Relaxed structures from a DFT study of interstitial Fe at the 90° Shockley partial in Si (Fd-3m)

They can include metastable forms and reference structures, such as a clean host or a free molecule. Learned potentials proposed many of the starting structures, and made any amorphous part.

The defect in the dipole's cell (FeSi576, charge -1, net moment 1 μB), relaxed in r2SCAN:
577
Lattice="18.8433 -18.9121 -0.0004 21.0148 18.9121 -0.0003 0 0 15.3992" pbc="T T T"
Si 16.46 -12.987 0.042
Si 23.084 -12.992 0.044
Si 18.674 -12.2 0.037
Si 25.255 -12.157 0.038
Si 11.929 -9.854 0.028
Si 7.473 -6.659 0.049
Si 9.703 -5.79 0.045
Si 31.746 -2.824 0.033
Si 30.74 3.36 0.039
Si 30.72 5.78 0.031
Si 32.95 6.659 0.041
Si 26.254 9.053 0.003
Si 28.494 9.853 0.03
Si 15.162 12.18 0.026
Si 21.751 12.211 0.034
Si 17.337 13.009 0.032
Si 23.967 12.997 0.045
Si 21.009 -16.152 0.096
Si 16.56 -15.346 0.08
Si 9.694 -3.373 0.066
Si 5.066 -2.749 0.104
Si 35.365 2.763 0.087
Si 8.648 2.898 0.128
Si 4.341 3.568 0.099
Si 17.235 15.362 0.079
Si 23.869 15.357 0.085
Si 19.415 16.164 0.086
Si 31.478 -0.51 0.241
Si 37.965 -0.387 0.168
Si 2.486 0.403 0.183
Si 35.715 0.41 0.212
Si 4.741 -0.393 0.255
Si 9.091 0.62 0.53
Si 11.36 0.63 1.425
Si 28.97 -0.541 1.736
Si 15.739 -0.396 1.696
Si 24.633 0.403 1.743
Si 26.42 -3.593 1.822
Si 13.146 -3.474 1.825
Si 19.892 -3.542 1.837
Si 28.611 -2.864 1.826
Si 15.445 -2.742 1.823
Si 22.125 -2.737 1.833
Si 22.383 -0.386 1.786
Si 18 0.395 1.765
Si 18.283 2.745 1.821
Si 24.97 2.745 1.839
Si 11.776 2.912 1.785
Si 20.52 3.549 1.837
Si 27.277 3.471 1.835
Si 13.991 3.597 1.805
Si 14.053 5.936 1.845
Si 15.292 -9.84 1.926
Si 21.943 -9.847 1.92
Si 28.518 -9.795 1.87
Si 17.523 -9.056 1.917
Si 24.137 -9.041 1.912
Si 30.739 -6.796 1.882
Si 17.555 -6.693 1.878
Si 24.154 -6.699 1.876
Si 13.082 -5.855 1.879
Si 19.786 -5.901 1.873
Si 26.354 -5.926 1.86
Si 32.9 -5.944 1.943
Si 20.63 5.909 1.871
Si 27.336 5.853 1.888
Si 29.597 6.617 1.949
Si 16.258 6.707 1.866
Si 22.864 6.698 1.883
Si 9.686 6.801 1.863
Si 16.278 9.052 1.902
Si 22.897 9.062 1.918
Si 11.905 9.802 1.871
Si 25.129 9.845 1.932
Si 18.475 9.857 1.914
Si 17.697 -16.142 2.013
Si 19.893 -15.35 2.013
Si 13.091 -13.021 1.972
Si 19.786 -12.995 1.968
Si 15.317 -12.211 1.96
Si 21.983 -12.2 1.963
Si 10.812 -9.03 1.954
Si 10.825 -6.624 1.957
Si 6.317 -5.889 1.979
Si 32.798 -3.603 1.977
Si 6.245 -3.516 2.016
Si 34.951 -2.747 1.996
Si 8.465 -2.65 2.027
Si 31.949 2.664 2.005
Si 5.44 2.768 2.034
Si 34.176 3.519 2.001
Si 7.568 3.662 2.04
Si 7.508 5.993 1.969
Si 29.609 9.024 1.953
Si 18.436 12.212 1.951
Si 25.105 12.216 1.965
Si 20.636 13.004 1.963
Si 20.531 15.36 2.004
Si 22.729 16.151 2.017
Si 1.416 -0.4 2.102
Si 34.589 -0.397 2.131
Si 39.025 0.41 2.091
Si 5.81 0.421 2.203
Si 32.272 0.313 2.263
Si 8.088 -0.312 2.389
Si 12.373 -0.304 3.421
Si 27.901 0.347 3.587
Si 14.667 0.406 3.597
Si 29.643 -3.748 3.732
Si 25.405 -2.749 3.743
Si 12.022 -2.646 3.741
Si 19.069 -0.399 3.702
Si 25.655 -0.397 3.673
Si 21.318 0.408 3.717
Si 14.997 2.749 3.723
Si 17.219 3.54 3.749
Si 10.774 3.76 3.736
Si 18.635 -9.844 3.847
Si 25.224 -9.825 3.841
Si 14.165 -9.051 3.847
Si 20.849 -9.05 3.84
Si 27.419 -9.048 3.798
Si 14.194 -6.67 3.808
Si 20.878 -6.692 3.803
Si 27.418 -6.729 3.783
Si 29.635 -6.05 3.785
Si 16.448 -5.903 3.798
Si 23.09 -5.889 3.797
Si 16.547 -3.54 3.755
Si 23.187 -3.534 3.764
Si 18.807 -2.751 3.759
Si 28.369 2.674 3.778
Si 21.605 2.759 3.761
Si 23.869 3.546 3.768
Si 17.323 5.897 3.786
Si 23.97 5.908 3.806
Si 10.78 6.065 3.775
Si 13 6.74 3.776
Si 19.538 6.7 3.8
Si 26.226 6.671 3.818
Si 13.002 9.059 3.797
Si 19.569 9.059 3.834
Si 21.785 9.85 3.847
Si 15.192 9.851 3.825
Si 21.01 -16.152 3.945
Si 16.552 -15.351 3.928
Si 16.454 -12.991 3.891
Si 23.084 -12.992 3.894
Si 18.669 -12.204 3.886
Si 25.255 -12.158 3.888
Si 11.926 -9.854 3.878
Si 7.474 -6.661 3.897
Si 9.704 -5.79 3.894
Si 9.694 -3.374 3.916
Si 31.758 -2.864 3.942
Si 35.355 2.755 3.936
Si 30.716 3.371 3.905
Si 4.342 3.568 3.948
Si 30.712 5.788 3.889
Si 32.944 6.658 3.892
Si 26.254 9.052 3.853
Si 28.494 9.851 3.879
Si 15.156 12.189 3.861
Si 21.752 12.21 3.882
Si 17.333 13.01 3.878
Si 23.968 12.996 3.894
Si 17.22 15.362 3.913
Si 23.871 15.356 3.933
Si 19.404 16.162 3.928
Si 5.067 -2.75 3.953
Si 37.931 -0.393 4.008
Si 2.491 0.403 4.03
Si 35.664 0.396 4.047
Si 8.649 2.898 3.978
Si 4.745 -0.393 4.103
Si 31.256 -0.591 4.27
Si 9.093 0.62 4.379
Si 29.031 -0.608 5.349
Si 11.36 0.63 5.275
Si 15.739 -0.395 5.55
Si 28.644 -2.903 5.644
Si 22.381 -0.385 5.648
Si 18 0.396 5.621
Si 24.629 0.407 5.62
Si 11.776 2.912 5.635
Si 28.519 -9.795 5.72
Si 30.732 -6.784 5.716
Si 17.555 -6.693 5.729
Si 24.161 -6.692 5.725
Si 13.081 -5.855 5.729
Si 19.787 -5.901 5.724
Si 26.366 -5.922 5.706
Si 26.427 -3.584 5.672
Si 13.145 -3.474 5.675
Si 19.893 -3.541 5.69
Si 15.444 -2.741 5.673
Si 22.127 -2.737 5.688
Si 18.284 2.745 5.672
Si 24.961 2.752 5.696
Si 20.521 3.549 5.69
Si 27.262 3.491 5.711
Si 13.991 3.597 5.656
Si 14.053 5.935 5.696
Si 20.63 5.909 5.722
Si 27.331 5.867 5.748
Si 16.258 6.709 5.712
Si 22.864 6.698 5.735
Si 9.687 6.801 5.713
Si 16.277 9.054 5.745
Si 11.903 9.812 5.719
Si 13.089 -13.022 5.821
Si 19.787 -12.994 5.816
Si 15.316 -12.212 5.81
Si 21.984 -12.198 5.812
Si 15.292 -9.841 5.776
Si 21.946 -9.844 5.77
Si 17.523 -9.056 5.767
Si 10.812 -9.028 5.805
Si 24.141 -9.036 5.762
Si 10.825 -6.623 5.808
Si 32.909 -5.968 5.797
Si 6.317 -5.89 5.828
Si 34.176 3.518 5.85
Si 7.509 5.994 5.819
Si 29.594 6.625 5.806
Si 29.608 9.03 5.806
Si 22.897 9.061 5.768
Si 25.13 9.843 5.782
Si 18.475 9.857 5.761
Si 18.436 12.212 5.796
Si 25.106 12.214 5.814
Si 20.636 13.003 5.809
Si 20.528 15.359 5.845
Si 17.697 -16.143 5.858
Si 19.893 -15.35 5.86
Si 32.846 -3.634 5.853
Si 6.245 -3.517 5.864
Si 34.982 -2.756 5.858
Si 8.465 -2.65 5.876
Si 1.414 -0.4 5.941
Si 39.02 0.408 5.922
Si 31.952 2.652 5.856
Si 5.442 2.768 5.883
Si 7.569 3.662 5.89
Si 22.728 16.15 5.861
Si 34.603 -0.41 6.001
Si 32.305 0.302 6.148
Si 5.814 0.422 6.051
Si 8.091 -0.312 6.237
Si 12.37 -0.304 7.271
Si 28.05 0.302 7.364
Si 14.663 0.406 7.447
Si 25.75 -0.394 7.499
Si 27.422 -9.044 7.648
Si 27.423 -6.724 7.634
Si 29.642 -6.046 7.632
Si 16.448 -5.902 7.648
Si 23.098 -5.884 7.647
Si 29.643 -3.742 7.6
Si 16.546 -3.539 7.605
Si 23.203 -3.528 7.613
Si 18.805 -2.75 7.609
Si 25.427 -2.739 7.596
Si 12.021 -2.646 7.591
Si 19.074 -0.398 7.558
Si 21.327 0.409 7.579
Si 14.996 2.75 7.573
Si 28.397 2.651 7.618
Si 21.605 2.76 7.616
Si 17.218 3.542 7.598
Si 23.868 3.546 7.628
Si 10.773 3.76 7.586
Si 17.322 5.899 7.634
Si 10.78 6.065 7.626
Si 12.998 6.743 7.625
Si 19.538 6.7 7.649
Si 13.001 9.063 7.645
Si 16.459 -12.988 7.739
Si 23.085 -12.99 7.743
Si 18.673 -12.2 7.735
Si 25.257 -12.155 7.737
Si 11.928 -9.851 7.728
Si 18.639 -9.84 7.697
Si 25.226 -9.821 7.691
Si 14.167 -9.049 7.697
Si 20.853 -9.046 7.69
Si 7.473 -6.658 7.748
Si 14.195 -6.668 7.658
Si 20.883 -6.688 7.653
Si 9.703 -5.789 7.744
Si 30.718 5.792 7.74
Si 23.969 5.909 7.66
Si 26.224 6.675 7.679
Si 32.949 6.662 7.742
Si 19.569 9.059 7.682
Si 26.253 9.055 7.707
Si 15.198 9.838 7.675
Si 21.785 9.85 7.696
Si 28.493 9.856 7.731
Si 15.166 12.171 7.712
Si 21.752 12.21 7.73
Si 17.341 13.003 7.727
Si 23.968 12.996 7.743
Si 21.012 -16.151 7.792
Si 16.559 -15.348 7.776
Si 9.693 -3.373 7.766
Si 31.775 -2.883 7.799
Si 5.066 -2.75 7.8
Si 35.363 2.759 7.782
Si 8.648 2.898 7.828
Si 30.731 3.376 7.754
Si 4.343 3.569 7.797
Si 17.246 15.355 7.771
Si 23.869 15.356 7.78
Si 19.422 16.161 7.779
Si 4.747 -0.393 7.947
Si 37.958 -0.391 7.851
Si 2.494 0.404 7.869
Si 35.703 0.403 7.889
Si 31.331 -0.603 8.178
Si 9.091 0.62 8.23
Si 11.357 0.63 9.125
Si 29.097 -0.602 9.228
Si 15.736 -0.395 9.398
Si 26.443 -3.574 9.529
Si 13.144 -3.473 9.525
Si 19.897 -3.538 9.536
Si 28.664 -2.889 9.516
Si 15.444 -2.741 9.524
Si 22.133 -2.733 9.532
Si 22.43 -0.385 9.491
Si 17.995 0.398 9.469
Si 24.706 0.397 9.463
Si 18.282 2.747 9.523
Si 24.981 2.745 9.545
Si 11.775 2.912 9.485
Si 13.99 3.598 9.505
Si 20.519 3.551 9.542
Si 14.052 5.936 9.545
Si 15.296 -9.836 9.625
Si 21.95 -9.84 9.619
Si 28.52 -9.793 9.57
Si 17.527 -9.052 9.616
Si 24.145 -9.031 9.612
Si 30.735 -6.779 9.568
Si 17.559 -6.689 9.577
Si 24.167 -6.687 9.576
Si 32.921 -5.986 9.644
Si 13.082 -5.854 9.578
Si 19.791 -5.897 9.573
Si 26.373 -5.913 9.556
Si 27.286 3.467 9.56
Si 20.628 5.911 9.573
Si 27.342 5.851 9.596
Si 16.258 6.706 9.564
Si 22.863 6.7 9.587
Si 9.686 6.803 9.563
Si 16.28 9.05 9.598
Si 22.896 9.063 9.619
Si 11.903 9.817 9.568
Si 25.128 9.845 9.635
Si 18.477 9.854 9.612
Si 18.441 12.208 9.648
Si 17.704 -16.14 9.706
Si 19.899 -15.346 9.709
Si 13.098 -13.014 9.671
Si 19.791 -12.99 9.665
Si 15.323 -12.206 9.659
Si 21.988 -12.194 9.661
Si 10.813 -9.026 9.654
Si 10.825 -6.622 9.657
Si 6.316 -5.888 9.679
Si 32.871 -3.659 9.697
Si 6.242 -3.516 9.715
Si 34.998 -2.759 9.704
Si 8.463 -2.65 9.726
Si 31.972 2.661 9.704
Si 5.44 2.769 9.733
Si 34.19 3.527 9.698
Si 7.568 3.663 9.74
Si 7.509 5.994 9.669
Si 29.598 6.627 9.655
Si 29.608 9.031 9.655
Si 25.104 12.216 9.666
Si 20.639 13.002 9.66
Si 20.536 15.358 9.7
Si 22.734 16.151 9.712
Si 1.432 -0.399 9.784
Si 34.666 -0.405 9.839
Si 39.049 0.414 9.761
Si 5.808 0.421 9.901
Si 32.4 0.325 9.999
Si 8.086 -0.312 10.088
Si 12.369 -0.304 11.121
Si 28.127 0.279 11.306
Si 14.661 0.406 11.296
Si 25.42 -2.733 11.444
Si 12.021 -2.646 11.441
Si 19.08 -0.397 11.396
Si 25.795 -0.396 11.377
Si 21.337 0.407 11.411
Si 14.995 2.75 11.422
Si 17.217 3.542 11.449
Si 10.773 3.76 11.436
Si 18.642 -9.837 11.546
Si 25.228 -9.819 11.541
Si 14.17 -9.046 11.546
Si 20.855 -9.044 11.539
Si 27.424 -9.037 11.497
Si 14.196 -6.666 11.507
Si 20.885 -6.686 11.502
Si 27.429 -6.716 11.484
Si 29.646 -6.025 11.482
Si 16.45 -5.9 11.497
Si 23.099 -5.881 11.496
Si 29.674 -3.715 11.468
Si 16.549 -3.538 11.454
Si 23.2 -3.524 11.459
Si 18.81 -2.749 11.456
Si 28.414 2.642 11.483
Si 21.611 2.758 11.461
Si 23.876 3.541 11.473
Si 17.321 5.9 11.487
Si 23.972 5.905 11.507
Si 10.779 6.065 11.475
Si 12.998 6.743 11.474
Si 19.537 6.701 11.501
Si 26.229 6.665 11.524
Si 13.001 9.064 11.493
Si 19.568 9.06 11.535
Si 15.199 9.836 11.528
Si 21.784 9.852 11.548
Si 21.011 -16.15 11.644
Si 16.569 -15.342 11.625
Si 16.465 -12.983 11.589
Si 23.086 -12.989 11.593
Si 18.678 -12.197 11.585
Si 25.258 -12.153 11.587
Si 11.931 -9.848 11.577
Si 7.472 -6.659 11.598
Si 9.702 -5.79 11.595
Si 9.692 -3.373 11.616
Si 31.815 -2.881 11.627
Si 35.377 2.765 11.63
Si 30.741 3.385 11.597
Si 4.343 3.57 11.647
Si 30.724 5.796 11.586
Si 32.955 6.667 11.592
Si 26.255 9.049 11.555
Si 28.493 9.854 11.58
Si 15.17 12.168 11.567
Si 21.751 12.212 11.583
Si 17.344 13.001 11.578
Si 23.967 12.998 11.595
Si 17.245 15.352 11.625
Si 23.87 15.358 11.634
Si 19.424 16.16 11.63
Si 5.066 -2.749 11.653
Si 38.002 -0.388 11.689
Si 2.487 0.404 11.727
Si 35.772 0.414 11.716
Si 8.647 2.898 11.677
Si 4.742 -0.392 11.802
Si 31.427 -0.59 11.964
Si 9.089 0.62 12.08
Si 11.357 0.63 12.975
Si 29.265 -0.632 13.136
Si 15.74 -0.395 13.245
Si 22.412 -0.384 13.332
Si 18.001 0.396 13.312
Si 24.678 0.394 13.303
Si 11.775 2.912 13.335
Si 28.52 -9.792 13.418
Si 30.741 -6.78 13.407
Si 17.56 -6.687 13.427
Si 24.161 -6.694 13.425
Si 13.082 -5.855 13.428
Si 19.791 -5.897 13.422
Si 26.362 -5.917 13.403
Si 26.415 -3.582 13.374
Si 13.145 -3.474 13.374
Si 19.898 -3.538 13.385
Si 28.621 -2.904 13.357
Si 15.445 -2.741 13.372
Si 22.133 -2.733 13.382
Si 18.284 2.746 13.37
Si 24.98 2.74 13.393
Si 20.521 3.549 13.387
Si 27.287 3.46 13.413
Si 13.989 3.598 13.355
Si 27.34 5.845 13.447
Si 14.052 5.936 13.394
Si 20.63 5.909 13.421
Si 16.257 6.708 13.416
Si 22.864 6.698 13.434
Si 9.686 6.803 13.412
Si 11.904 9.814 13.417
Si 13.108 -13.002 13.52
Si 19.789 -12.993 13.517
Si 15.33 -12.198 13.509
Si 21.985 -12.198 13.512
Si 15.3 -9.831 13.475
Si 21.946 -9.844 13.469
Si 10.813 -9.028 13.504
Si 17.529 -9.049 13.466
Si 24.14 -9.037 13.461
Si 10.825 -6.623 13.507
Si 32.923 -5.979 13.496
Si 6.316 -5.889 13.529
Si 32.85 -3.653 13.548
Si 31.998 2.684 13.532
Si 34.206 3.545 13.546
Si 7.508 5.994 13.519
Si 29.597 6.622 13.503
Si 29.609 9.027 13.505
Si 16.278 9.053 13.453
Si 22.896 9.062 13.468
Si 25.129 9.844 13.481
Si 18.475 9.857 13.464
Si 18.437 12.211 13.503
Si 25.104 12.216 13.514
Si 20.637 13.005 13.513
Si 17.7 -16.14 13.561
Si 19.895 -15.348 13.561
Si 6.243 -3.516 13.566
Si 34.989 -2.759 13.555
Si 8.464 -2.65 13.577
Si 1.421 -0.398 13.647
Si 39.032 0.412 13.633
Si 5.44 2.769 13.584
Si 7.568 3.662 13.59
Si 20.533 15.361 13.554
Si 22.731 16.152 13.566
Si 34.751 -0.396 13.655
Si 32.54 0.373 13.743
Si 5.807 0.421 13.753
Si 8.086 -0.312 13.939
Si 12.372 -0.304 14.97
Si 28.006 0.263 15.12
Si 14.665 0.406 15.145
Fe 29.57 -1.552 15.241
Si 19.073 -0.399 15.245
Si 25.732 -0.397 15.223
Si 27.42 -9.047 15.347
Si 27.408 -6.726 15.334
Si 29.643 -6.091 15.343
Si 16.449 -5.902 15.347
Si 23.093 -5.887 15.346
Si 29.599 -3.808 15.312
Si 16.547 -3.539 15.303
Si 23.195 -3.53 15.312
Si 18.808 -2.75 15.306
Si 25.411 -2.74 15.297
Si 12.022 -2.646 15.29
Si 21.325 0.408 15.256
Si 28.414 2.602 15.322
Si 14.996 2.75 15.271
Si 21.607 2.758 15.309
Si 17.219 3.541 15.298
Si 23.87 3.544 15.317
Si 10.773 3.761 15.285
Si 17.323 5.898 15.336
Si 10.779 6.066 15.325
Si 12.999 6.742 15.323
Si 19.538 6.7 15.349
Si 13.002 9.063 15.343
Si 18.638 -9.84 15.397
Si 25.223 -9.824 15.391
Si 14.167 -9.049 15.396
Si 20.852 -9.048 15.39
Si 14.195 -6.668 15.357
Si 20.881 -6.689 15.352
Si 23.971 5.907 15.354
Si 26.226 6.672 15.368
Si 19.569 9.059 15.385
Si 15.196 9.844 15.382
Si 21.785 9.851 15.397
